Relaxed structures from a DFT study of one CO molecule in organosilicate glass (SiCOH) with one methyl group to each Si (modelled as Si22C22O33H66)

They can include metastable forms, forms that only their symmetry keeps from distorting, and reference structures, such as a clean host or a free molecule. Many lattices were held, and may come from another functional. Learned potentials proposed many of the starting structures, and made any amorphous part.

A cell of the film with one added CO (23 C, 66 H, 34 O and 22 Si atoms), relaxed in r2SCAN+rVV10:
145
Lattice="11.9226 0.101 -0.072 0.0994 11.7058 -0.0318 -0.0716 -0.0326 11.9666" pbc="T T T"
O 1.487 10.355 0.137
O 0.793 1.489 0.266
O 6.138 0.489 0.486
Si 4.529 0.717 0.478
O 4.222 2.291 0.526
Si 3.558 3.77 0.625
H 4.19 8.671 0.967
Si 10.004 10.642 0.969
O 6.813 4.612 1.106
O 8.382 10.796 1.06
O 10.571 0.403 1.18
H 2.959 7.418 1.155
C 1.713 9.94 1.17
H 11.824 5.903 1.325
H 4.661 7.025 1.395
H 8.109 7.453 1.376
Si 11.734 1.492 1.487
C 3.903 7.796 1.56
Si 7.14 0.056 1.711
O 11.028 2.945 1.654
H 8.418 2.144 1.791
O 4.009 11.705 1.765
H 10.351 8.447 2.031
O 9.159 4.643 2.273
Si 7.655 5.24 2.341
C 7.712 7.078 2.323
C 10.57 9.488 2.29
C 3.453 4.274 2.391
C 11.812 5.592 2.375
C 7.869 1.537 2.516
H 3.053 5.285 2.497
H 6.721 7.511 2.471
H 11.644 9.569 2.474
Si 10.661 4.183 2.635
H 0.909 5.225 2.732
H 4.457 4.271 2.833
O 6.314 10.929 2.752
H 7.093 2.172 2.957
H 2.82 3.594 2.971
H 11.507 6.451 2.982
H 1.335 11.679 2.99
C 0.736 0.944 3.09
H 8.35 7.445 3.136
Si 4.738 11.186 3.142
H 10.052 9.708 3.231
H 8.57 1.255 3.31
H 1.503 1.695 3.305
Si 3.767 8.226 3.361
H 1.311 8.214 3.604
O 4.027 9.826 3.618
O 6.922 4.663 3.681
H 0.05 0.922 3.944
O 4.971 7.425 4.127
H 4.857 1.725 4.155
O 10.756 3.631 4.17
C 2.156 7.821 4.177
H 2.023 6.741 4.296
C 4.487 0.752 4.496
H 3.44 0.878 4.795
H 11.619 7.561 5.143
H 2.126 8.265 5.179
Si 7.207 4.868 5.271
H 5.059 0.466 5.384
H 9.861 7.356 5.353
O 8.793 4.724 5.537
Si 10.156 3.858 5.665
O 6.841 6.398 5.672
Si 5.48 7.283 5.661
H 6.379 9.55 5.68
H 9.213 1.595 5.881
C 10.806 7.546 5.873
H 6.61 2.602 5.994
H 5.188 3.66 5.98
C 6.255 3.613 6.22
H 1.738 11.059 6.22
H 11.898 11.286 6.171
H 10.749 8.538 6.335
O 4.321 6.436 6.439
C 5.825 8.937 6.401
C 9.836 2.25 6.501
O 11.18 4.768 6.541
H 4.896 9.464 6.647
H 10.76 1.716 6.734
C 0.883 11.398 6.817
H 0.87 0.778 6.968
Si 11.059 6.267 7.174
H 6.374 3.783 7.294
H 6.436 8.85 7.304
H 9.307 2.425 7.444
H 3.806 1.229 7.528
H 2.401 4.334 7.695
H 4.018 3.679 8.011
Si 4.006 6.151 8.009
O 0.515 6.372 8.088
H 4.955 11.663 8.143
O 9.802 6.307 8.216
O 0.977 8.936 8.177
C 3.317 4.472 8.279
C 4.29 0.858 8.436
Si 0.895 10.528 8.443
H 8.519 11.336 8.382
O 2.963 7.28 8.518
H 5.008 1.615 8.769
O 5.403 6.37 8.815
Si 1.393 7.516 8.838
O 7.705 7.559 9.242
O 10.048 8.731 9.214
O 11.477 10.943 9.244
H 3.063 4.347 9.337
O 2.214 10.951 9.285
Si 9.297 7.293 9.405
H 5.389 9.542 9.392
H 6.167 3.691 9.469
H 0.029 4.046 9.516
C 8.666 11.253 9.464
H 11.123 2.589 9.599
Si 3.057 0.487 9.752
H 8.679 0.56 9.899
Si 6.234 7.284 9.872
Si 10.146 10.228 9.853
H 7.76 10.822 9.902
O 2.133 1.793 10.038
C 11.646 3.374 10.157
H 7.785 3.803 10.182
C 5.407 8.877 10.261
C 6.726 3.627 10.407
H 4.37 8.722 10.571
C 1.202 7.439 10.668
H 6.63 2.609 10.803
H 10.937 3.814 10.867
H 10.749 6.199 11.035
H 1.278 6.397 11.004
C 9.712 6.546 11.04
H 0.269 7.868 11.042
O 3.822 0.039 11.119
Si 1.164 2.55 11.105
H 2.034 7.987 11.118
H 5.932 9.399 11.069
O 6.425 6.388 11.219
H 9.074 5.688 11.272
O 10.305 10.033 11.466
Si 6.078 4.852 11.621
O 4.455 4.742 11.754
H 9.605 7.276 11.848
O 2.032 3.723 11.854

A cell of the film with one added CO (23 C, 66 H, 34 O and 22 Si atoms), relaxed in r2SCAN+rVV10:
145
Lattice="11.9226 0.101 -0.072 0.0994 11.7058 -0.0318 -0.0716 -0.0326 11.9666" pbc="T T T"
O 4.416 4.706 -0.024
O 2.143 3.406 0.348
Si 4.798 0.674 0.69
O 4.505 2.249 0.83
O 6.378 0.385 0.927
Si 3.649 3.628 0.93
O 6.905 4.509 0.887
H 0.079 5.489 0.889
O 10.38 0.237 0.95
H 2.885 8.815 1.032
H 3.494 7.145 1.085
H 4.621 8.506 1.084
Si 11.542 1.349 1.183
H 8.019 7.508 1.154
Si 9.87 10.457 1.205
O 10.833 2.785 1.464
C 3.651 8.161 1.463
H 11.945 9.26 1.691
O 4.055 11.597 1.806
O 8.434 10.604 1.947
C 0.049 5.295 1.965
O 9.23 4.755 2.065
Si 7.687 5.238 2.107
C 7.592 7.076 2.062
H 6.552 7.405 2.134
C 11.005 9.434 2.227
Si 10.697 4.148 2.34
H 1.042 4.959 2.268
Si 7.266 11.672 2.277
H 8.575 1.952 2.434
H 11.76 6.341 2.404
H 10.547 8.46 2.431
H 1.306 11.537 2.488
C 0.711 0.795 2.67
C 3.599 4.211 2.67
H 3.218 5.234 2.736
H 1.493 1.554 2.787
H 8.118 7.503 2.924
C 7.87 1.459 3.111
H 4.616 4.222 3.077
H 11.236 9.907 3.186
O 6.158 10.939 3.236
H 2.974 3.577 3.308
Si 3.61 8.274 3.306
Si 4.539 11.196 3.323
H 7.093 2.189 3.359
O 6.992 4.661 3.47
H 0.135 0.756 3.601
H 1.176 8.138 3.691
O 3.759 9.853 3.748
O 10.853 3.754 3.917
O 4.909 7.483 3.913
H 8.405 1.195 4.03
H 1.94 6.566 3.985
C 2.062 7.646 4.106
H 4.621 1.772 4.194
C 4.117 0.861 4.538
H 3.052 1.084 4.643
Si 7.275 4.923 5.052
H 11.282 8.05 5.09
H 2.094 7.845 5.184
O 8.866 4.828 5.311
Si 10.301 4.084 5.408
O 6.857 6.456 5.392
Si 5.478 7.31 5.428
H 9.572 7.7 5.437
H 4.514 0.616 5.528
H 6.362 9.584 5.531
C 1.064 10.481 5.454
H 5.283 3.711 5.806
H 9.473 1.827 5.946
H 6.724 2.683 5.914
C 10.551 7.9 5.889
O 2.061 10.693 5.955
C 6.346 3.7 6.066
O 11.301 5.136 6.146
O 4.347 6.429 6.213
C 5.809 8.938 6.223
H 11.168 2.035 6.4
C 10.193 2.529 6.377
H 10.48 8.833 6.46
H 4.872 9.443 6.483
Si 11.028 6.505 6.991
H 6.438 3.946 7.129
H 6.413 8.813 7.127
H 9.895 2.733 7.41
H 11.484 11.712 7.408
H 2.18 4.532 7.508
H 3.42 0.816 7.602
H 3.778 3.772 7.652
H 0.977 0.784 7.752
Si 3.938 6.223 7.77
O 0.486 6.695 7.866
C 3.145 4.583 8.024
H 4.59 11.199 8.046
O 9.843 6.22 8.08
O 2.963 7.453 8.198
C 0.168 0.262 8.268
H 9.23 11.191 8.282
C 4.099 0.467 8.385
H 4.938 1.17 8.439
O 1.044 9.226 8.383
O 5.296 6.348 8.65
Si 1.442 7.682 8.719
H 11.559 1.089 8.819
H 0.19 3.204 9.069
H 2.971 4.398 9.09
O 7.67 7.31 9.126
H 5.493 9.494 9.228
Si 0.831 10.563 9.285
C 8.969 11.098 9.341
Si 9.245 7.011 9.367
H 7.922 10.781 9.401
H 5.557 3.536 9.45
O 10.017 8.446 9.457
H 7.29 3.752 9.742
Si 6.169 7.186 9.733
H 8.945 0.383 9.835
Si 3.232 0.384 10.005
H 0.652 4.62 10
O 2.232 10.889 10.045
C 0.263 3.603 10.086
C 5.489 8.849 10.111
O 2.466 1.801 10.243
C 6.33 3.534 10.224
Si 10.038 9.881 10.222
O 11.596 10.352 10.313
H 11.174 3.762 10.425
C 1.367 7.351 10.533
H 4.458 8.788 10.473
H 6.391 2.527 10.653
H 1.822 6.389 10.794
H 9.029 5.094 10.935
C 9.552 6.055 10.906
H 0.343 7.374 10.918
H 6.089 9.34 10.887
H 10.622 5.852 10.996
Si 1.316 2.522 11.142
O 6.224 6.296 11.091
H 1.933 8.126 11.061
O 4.308 0.125 11.194
Si 5.929 4.764 11.54
O 9.517 9.681 11.749
O 0.409 1.361 11.843
H 9.251 6.63 11.786

A cell of the film with one added CO (23 C, 66 H, 34 O and 22 Si atoms), relaxed in r2SCAN+rVV10:
145
Lattice="11.9226 0.101 -0.072 0.0994 11.7058 -0.0318 -0.0716 -0.0326 11.9666" pbc="T T T"
O 4.671 4.721 -0.015
O 2.289 3.612 0.145
O 6.205 0.149 0.343
O 0.82 1.407 0.257
Si 4.631 0.561 0.443
O 4.507 2.169 0.464
Si 3.792 3.602 0.771
Si 10.14 10.558 0.793
O 7.088 4.618 1.071
H 3.044 8.733 1.1
O 8.528 10.594 1.062
O 10.631 0.309 1.216
H 4.615 7.918 1.178
H 8.417 2.043 1.409
H 3.129 6.985 1.377
Si 11.838 1.343 1.528
H 8.111 7.482 1.527
C 3.607 7.943 1.609
H 10.525 8.25 1.595
H 0.1 9.079 1.576
Si 7.35 11.591 1.558
H 0.359 5.501 1.657
O 11.175 2.787 1.849
C 10.962 9.236 1.778
O 4.146 11.663 1.8
C 7.891 1.497 2.199
O 9.395 4.645 2.312
Si 7.866 5.181 2.375
H 7.066 2.132 2.539
C 7.811 7.019 2.471
C 3.781 3.941 2.579
C 0.177 5.258 2.71
H 6.794 7.352 2.697
O 6.468 10.85 2.731
Si 10.818 4.049 2.797
H 3.41 4.947 2.798
H 1.465 11.362 2.778
H 10.895 9.439 2.851
C 0.924 0.637 3.015
H 8.592 1.379 3.032
H 4.805 3.887 2.967
H 3.164 3.222 3.129
H 1.127 4.936 3.149
H 11.782 6.274 3.146
H 1.747 1.325 3.233
Si 4.91 11.153 3.16
H 8.465 7.399 3.264
Si 3.681 8.281 3.424
O 7.125 4.497 3.664
O 4.178 9.822 3.681
H 0.303 0.56 3.914
H 1.271 8.646 3.85
O 4.806 7.298 4.098
H 5.212 1.661 4.18
O 10.729 3.496 4.333
C 2.079 8.078 4.323
H 1.784 7.024 4.355
C 4.745 0.727 4.51
O 9.436 10.74 4.585
H 3.71 0.95 4.793
H 11.539 7.61 5.151
C 8.526 11.023 5.203
Si 7.243 4.78 5.265
H 5.273 0.386 5.407
H 9.792 7.372 5.414
H 2.17 8.425 5.36
O 6.767 6.304 5.558
Si 5.391 7.159 5.612
H 6.278 9.436 5.633
O 8.809 4.721 5.671
Si 10.176 3.859 5.82
H 5.209 3.554 5.914
C 10.747 7.59 5.904
H 0.224 11.359 6.021
H 6.651 2.533 6.081
C 6.262 3.548 6.214
H 1.981 11.262 6.172
H 9.163 1.672 6.285
H 10.685 8.586 6.354
C 5.743 8.81 6.355
O 4.28 6.307 6.452
O 11.233 4.836 6.583
H 4.818 9.331 6.629
C 1.065 11.573 6.688
C 9.866 2.334 6.801
H 1.014 0.951 6.87
H 10.774 1.763 7.01
Si 11.052 6.33 7.214
H 6.375 8.71 7.244
H 6.313 3.792 7.28
H 3.806 1.193 7.577
H 9.415 2.609 7.761
H 2.271 4.361 7.859
Si 3.952 6.137 8.036
O 1.039 9.06 7.954
H 3.889 3.678 8.106
O 0.483 6.509 8.147
O 9.786 6.31 8.247
H 8.307 11.314 8.158
H 4.877 11.555 8.17
Si 0.885 10.644 8.268
C 3.219 4.494 8.39
C 4.265 0.777 8.48
O 2.956 7.341 8.48
H 5.028 1.485 8.823
O 5.347 6.34 8.848
Si 1.402 7.698 8.767
O 11.348 11.024 8.863
O 9.951 8.801 9.049
O 7.643 7.557 9.188
C 8.541 11.308 9.228
O 2.053 11.035 9.328
Si 9.244 7.361 9.361
H 5.228 9.468 9.381
H 6.115 3.688 9.513
H 3.024 4.401 9.463
H 8.56 0.643 9.584
Si 10.062 10.337 9.587
Si 3.013 0.475 9.797
H 11.208 2.914 9.783
H 0.256 4.293 9.814
H 7.68 10.891 9.763
Si 6.198 7.27 9.875
O 2.205 1.853 10.103
H 7.792 3.87 10.057
C 5.357 8.851 10.275
C 11.819 3.59 10.392
C 6.77 3.651 10.389
C 1.189 7.906 10.585
H 4.364 8.674 10.697
H 6.751 2.633 10.794
H 0.19 8.25 10.864
H 1.906 8.656 10.937
C 9.658 6.749 11.049
H 5.935 9.431 11.003
H 1.398 6.968 11.113
O 3.84 11.646 11.124
Si 1.279 2.562 11.239
H 11.172 4.028 11.16
H 9.182 5.783 11.246
O 6.445 6.399 11.23
H 10.737 6.624 11.173
O 10.328 10.252 11.187
Si 6.199 4.852 11.667
H 9.304 7.452 11.808

A cell of the film (22 C, 66 H, 33 O and 22 Si atoms), relaxed in r2SCAN+rVV10:
143
Lattice="11.9226 0.101 -0.072 0.0994 11.7058 -0.0318 -0.0716 -0.0326 11.9666" pbc="T T T"
O 4.573 4.741 -0.04
O 2.189 3.634 0.102
O 0.765 1.401 0.235
O 6.141 0.224 0.41
Si 4.556 0.597 0.482
O 4.396 2.199 0.498
Si 3.68 3.639 0.757
Si 10.049 10.586 0.83
O 6.975 4.586 1.073
H 3.048 8.803 1.114
O 8.439 10.629 1.102
O 10.544 0.353 1.182
H 4.686 8.138 1.211
H 3.293 7.058 1.316
Si 11.764 1.374 1.497
H 0.134 5.623 1.504
H 8.044 7.45 1.452
H 8.396 2.047 1.561
C 3.667 8.045 1.608
H 11.924 9.242 1.641
Si 7.27 11.623 1.627
H 10.419 8.322 1.749
O 11.12 2.834 1.784
O 4.057 11.686 1.828
C 10.858 9.315 1.889
C 7.847 1.49 2.325
O 9.291 4.627 2.295
Si 7.768 5.178 2.356
C 7.738 7.017 2.408
C 3.647 4.02 2.557
C 0.055 5.35 2.562
H 6.728 7.373 2.629
H 7.042 2.138 2.688
Si 10.755 4.098 2.728
H 3.289 5.035 2.75
O 6.367 10.867 2.774
H 1.342 11.391 2.804
H 1.048 5.046 2.905
C 0.823 0.681 3.009
H 4.666 3.961 2.957
H 11.682 6.345 3.049
H 10.77 9.571 2.95
H 3.015 3.322 3.116
H 8.537 1.311 3.159
H 1.662 1.355 3.209
H 8.4 7.404 3.191
Si 4.813 11.192 3.199
Si 3.668 8.317 3.435
O 7.028 4.532 3.664
O 4.07 9.877 3.749
H 1.234 8.552 3.817
H 0.199 0.648 3.907
O 4.828 7.376 4.108
H 5.102 1.726 4.175
O 10.754 3.573 4.274
H 1.81 6.943 4.298
C 2.059 8.009 4.292
C 4.648 0.793 4.524
H 3.612 1.01 4.809
H 11.559 7.581 5.188
Si 7.208 4.804 5.26
H 2.12 8.338 5.337
H 5.183 0.474 5.424
H 9.806 7.314 5.373
O 8.785 4.714 5.612
O 6.763 6.333 5.576
Si 5.409 7.225 5.623
H 6.41 9.45 5.639
Si 10.153 3.854 5.76
C 10.735 7.55 5.905
H 9.238 1.587 6.032
H 5.181 3.599 5.956
H 6.614 2.564 6.086
H 0.17 11.315 6.069
C 6.239 3.582 6.233
H 1.927 11.201 6.212
H 10.633 8.545 6.349
C 5.813 8.87 6.353
O 4.27 6.408 6.46
C 9.836 2.271 6.644
O 11.18 4.796 6.603
H 4.905 9.443 6.575
C 1.016 11.524 6.731
H 0.977 0.902 6.907
H 10.759 1.755 6.919
Si 11.006 6.295 7.226
H 6.318 3.822 7.298
H 6.401 8.758 7.269
H 3.764 1.155 7.584
H 9.28 2.47 7.567
H 2.278 4.365 7.773
H 3.902 3.688 8.001
Si 3.931 6.156 8.03
O 0.979 9.021 8.011
O 9.724 6.291 8.24
O 0.427 6.466 8.179
H 8.315 11.263 8.152
H 4.857 11.54 8.191
C 3.224 4.487 8.312
Si 0.847 10.606 8.32
C 4.233 0.758 8.49
O 2.901 7.31 8.521
H 4.985 1.482 8.823
Si 1.344 7.652 8.811
O 5.317 6.354 8.858
O 11.328 10.998 8.95
O 9.941 8.764 9.085
O 7.616 7.559 9.23
C 8.513 11.264 9.229
H 3.022 4.349 9.38
Si 9.214 7.33 9.38
H 5.219 9.482 9.39
O 2.039 11 9.354
H 6.009 3.688 9.508
H 8.519 0.6 9.585
Si 10.027 10.297 9.632
H 11.172 2.839 9.69
H 0.182 4.243 9.741
H 7.638 10.845 9.739
Si 2.982 0.46 9.81
Si 6.161 7.276 9.897
H 7.69 3.872 10.038
O 2.164 1.837 10.088
C 11.747 3.534 10.313
C 5.326 8.863 10.286
C 6.671 3.651 10.378
C 1.134 7.841 10.632
H 4.324 8.695 10.69
H 6.659 2.632 10.782
H 0.134 8.176 10.919
C 9.653 6.68 11.048
H 1.849 8.592 10.986
H 5.895 9.439 11.025
H 11.067 3.959 11.059
H 10.723 6.462 11.105
O 3.807 11.659 11.148
Si 1.211 2.549 11.201
O 6.387 6.396 11.249
H 1.353 6.901 11.152
O 10.238 10.201 11.24
H 9.111 5.756 11.273
Si 6.106 4.848 11.662
H 9.412 7.408 11.827

A cell of the film with one added CO (23 C, 66 H, 34 O and 22 Si atoms), relaxed in r2SCAN+rVV10:
145
Lattice="12.3945 -0.1529 0.0934 -0.1521 12.0076 0.1371 0.0972 0.1353 11.3159" pbc="T T T"
H 4.628 3.804 0.153
H 5.037 2.088 0.277
H 11.347 10.909 0.294
C 5.402 11.108 0.329
H 11.774 2.743 0.367
H 5.06 10.068 0.387
H 1.113 0.735 0.467
H 6.281 3.326 0.533
Si 0.04 5.248 0.521
Si 7.244 11.214 0.486
H 7.646 1.631 0.663
C 5.231 3.076 0.705
C 5.745 6.704 0.745
H 4.699 6.391 0.861
H 2.493 1.678 1.04
H 9.793 7.189 0.974
H 9.187 3.399 1.079
H 8.452 5.008 1.124
C 9.178 8.088 1.077
C 0.83 8.768 1.137
H 1.32 9.747 1.132
H 4.917 11.674 1.134
H 2.452 11.917 1.096
C 1.936 0.747 1.188
O 1.476 5.002 1.251
H 6.375 5.967 1.253
H 5.857 7.655 1.28
H 12.18 8.768 1.515
H 9.78 8.848 1.584
C 8.849 4.198 1.747
H 8.341 7.861 1.745
O 11.359 5.493 1.772
H 1.302 8.157 1.913
O 7.654 10.811 2.016
H 3.946 8.868 2.349
H 8.036 3.814 2.367
Si 4.773 3.16 2.485
H 9.18 1.512 2.734
O 3.303 3.82 2.652
Si 2.138 4.926 2.721
Si 10.246 4.829 2.762
Si 1.277 0.661 2.905
O 2.757 6.365 3.103
O 4.701 1.68 3.168
O 0.441 2.018 3.207
O 9.98 10.59 3.245
O 0.133 11.398 3.194
O 5.846 4.057 3.32
C 3.986 8.892 3.443
Si 8.459 11.182 3.37
C 8.644 0.989 3.532
H 11.594 8.063 3.549
H 7.633 1.406 3.601
O 10.928 3.62 3.614
H 4.967 9.288 3.729
O 1.045 4.508 3.836
O 9.768 5.985 3.793
H 3.216 9.589 3.791
O 2.482 0.479 3.991
Si 3.721 7.202 4.118
Si 11.363 10.471 4.106
Si 12.375 3.142 4.189
O 5.145 6.421 4.266
C 11.834 8.713 4.394
Si 3.856 1.188 4.487
H 9.168 1.222 4.466
H 0.513 8.782 4.507
Si 5.924 5.047 4.601
O 7.694 10.438 4.604
O 8.243 7.864 4.775
O 7.471 5.337 4.905
Si 8.753 6.34 5.008
H 5.034 11.174 5.066
H 11.297 8.321 5.263
O 3.435 2.508 5.352
C 4.886 0.053 5.492
O 11.119 11.24 5.538
O 3.016 7.259 5.58
Si 7.968 9.214 5.64
H 5.804 0.564 5.807
O 5.279 4.329 5.907
C 12.251 2.723 5.97
H 11.461 1.979 6.114
H 0.137 6.293 6.103
H 0.798 2.446 6.232
H 5.648 8.673 6.234
Si 3.901 3.623 6.437
O 2.749 4.762 6.503
O 9.324 9.536 6.488
H 4.196 11.737 6.525
H 12.025 3.603 6.58
C 7.647 2.721 6.664
C 9.536 6.143 6.66
H 8.759 0.452 6.788
H 10.002 5.158 6.766
Si 2.462 6.337 6.808
H 10.301 6.903 6.836
C 6.547 8.99 6.773
Si 10.339 10.746 6.884
C 0.66 6.602 7.015
H 0.432 7.66 7.191
H 3.802 9.657 7.252
H 6.314 9.906 7.326
C 9.516 0.107 7.502
O 8.141 3.311 7.5
H 8.792 6.246 7.458
H 6.782 8.221 7.516
H 10.123 0.967 7.801
H 0.259 6.033 7.86
H 2.16 9.688 7.917
O 11.449 10.159 7.915
C 4.118 2.807 8.077
O 3.307 6.745 8.139
H 3.383 1.999 8.173
H 5.114 2.369 8.198
H 6.471 5.646 8.248
C 3.221 9.613 8.176
H 8.835 11.741 8.524
H 3.48 10.484 8.789
H 3.95 3.504 8.902
Si 3.564 8.051 9.088
C 6.316 5.456 9.316
H 5.383 4.896 9.409
Si 11.392 9.75 9.491
O 5.094 8.015 9.612
H 7.133 4.817 9.667
O 10.028 8.908 9.746
O 0.297 8.971 9.66
O 7.692 7.769 10.053
H 0.402 3.591 10.187
H -0.021 11.98 10.225
H 7.889 1.357 10.264
Si 6.243 7.042 10.258
H 10.608 11.923 10.319
H 11.092 3.893 10.448
O 2.592 7.919 10.39
C 11.457 11.269 10.537
Si 8.739 8.806 10.734
H 5.156 11.647 10.685
O 0.3 6.634 10.823
Si 1.035 8.091 10.811
O 8.05 10.284 10.788
C 12.023 3.724 11.001
C 8.149 1.032 11.278
H 9.241 1.055 11.371

A cell of the film with one added CO (23 C, 66 H, 34 O and 22 Si atoms), relaxed in r2SCAN+rVV10:
145
Lattice="12.3945 -0.1529 0.0934 -0.1521 12.0076 0.1371 0.0972 0.1353 11.3159" pbc="T T T"
H 4.47 3.754 0.091
H 4.949 2.059 0.243
H 11.81 2.77 0.336
H 6.157 3.345 0.407
H 11.183 10.849 0.407
C 5.367 11.078 0.419
H 1.059 0.791 0.499
Si 0.084 5.274 0.477
H 5.041 10.036 0.502
Si 7.212 11.216 0.506
C 5.125 3.065 0.634
H 7.557 1.634 0.682
C 5.687 6.74 0.744
H 4.638 6.44 0.855
H 2.514 1.633 1.032
H 9.18 3.501 0.99
H 9.777 7.218 0.974
H 2.363 11.873 1.046
H 8.436 5.101 1.125
C 9.146 8.106 1.08
C 1.908 0.734 1.185
O 1.509 5.038 1.234
H 6.307 5.988 1.242
C 0.758 8.757 1.16
H 1.177 9.767 1.192
H 4.902 11.65 1.231
H 5.811 7.683 1.291
H 12.1 8.669 1.546
H 9.733 8.873 1.595
C 8.854 4.268 1.702
O 11.383 5.525 1.706
H 8.309 7.86 1.742
H 1.277 8.152 1.912
O 7.699 10.825 2.015
H 8.058 3.85 2.322
Si 4.761 3.186 2.434
H 3.881 8.931 2.467
O 3.293 3.828 2.677
Si 10.285 4.843 2.702
Si 2.145 4.955 2.716
H 9.167 1.527 2.767
Si 1.323 0.651 2.929
O 2.777 6.386 3.108
O 4.753 1.728 3.162
O 5.867 4.124 3.174
O 0.538 2.022 3.279
O 10.01 10.605 3.278
O 0.16 11.41 3.263
Si 8.483 11.184 3.382
O 10.965 3.574 3.465
C 8.633 0.991 3.557
H 7.609 1.383 3.604
C 3.97 8.905 3.558
H 11.648 8.088 3.68
O 1.033 4.557 3.82
O 9.885 5.965 3.806
H 4.964 9.284 3.817
O 2.577 0.439 3.948
H 3.221 9.592 3.969
Si 12.382 3.17 4.16
Si 3.729 7.186 4.162
Si 11.376 10.506 4.172
O 5.163 6.42 4.275
Si 3.923 1.177 4.468
H 9.137 1.236 4.497
Si 5.979 5.046 4.505
C 11.855 8.76 4.517
O 7.707 10.412 4.594
H 0.53 8.852 4.657
O 7.525 5.364 4.757
O 8.383 7.874 4.791
H 5.243 11.241 4.926
Si 8.821 6.322 4.979
C 5.001 0.037 5.417
O 3.472 2.454 5.384
H 11.305 8.378 5.382
O 3.034 7.163 5.629
Si 8.004 9.206 5.645
O 11.093 11.31 5.58
H 5.863 0.578 5.824
O 5.403 4.233 5.783
C 12.176 2.855 5.955
H 11.681 1.891 6.109
H 0.221 6.114 6.109
H 5.684 8.569 6.167
H 0.761 2.983 6.347
Si 4.076 3.541 6.436
H 11.582 3.638 6.436
H 4.301 11.593 6.387
O 9.299 9.614 6.548
O 2.944 4.684 6.638
C 9.487 6.033 6.67
C 6.557 8.912 6.731
H 8.753 0.629 6.794
H 9.726 4.976 6.825
Si 2.529 6.241 6.877
H 10.387 6.621 6.867
Si 10.293 10.846 6.926
C 0.709 6.397 7.048
H 3.744 9.599 7.148
C 1.659 0.45 7.31
H 0.434 7.434 7.274
H 6.279 9.812 7.288
H 8.746 6.319 7.426
C 9.481 0.236 7.511
H 6.802 8.145 7.473
H 10.123 1.063 7.833
H 4.512 1.601 7.878
H 0.319 5.768 7.854
H 2.128 9.682 7.866
C 4.51 2.687 8.018
O 11.396 10.293 7.987
C 3.197 9.617 8.093
H 6.356 5.689 8.241
O 3.304 6.757 8.211
O 1.394 0.973 8.285
H 5.5 2.983 8.373
H 8.774 11.882 8.523
H 3.481 10.521 8.643
H 3.787 2.916 8.808
Si 3.55 8.111 9.089
C 6.184 5.504 9.308
H 5.213 5.011 9.397
Si 11.333 9.799 9.539
O 5.08 8.109 9.619
H 6.958 4.813 9.661
O 9.984 8.919 9.741
O 0.251 9.027 9.672
O 7.664 7.764 10.061
H 0.487 3.585 10.178
H 7.738 1.373 10.276
Si 6.191 7.088 10.261
H 11.178 3.905 10.377
O 2.58 8.051 10.397
H 10.505 11.919 10.433
H 12.268 11.835 10.52
Si 8.699 8.817 10.735
C 11.349 11.261 10.665
O 0.349 6.653 10.77
Si 1.014 8.144 10.807
O 7.999 10.29 10.787
H 5.083 11.598 10.781
C 12.089 3.739 10.962
C 8.054 1.053 11.275
H 9.147 1.114 11.323
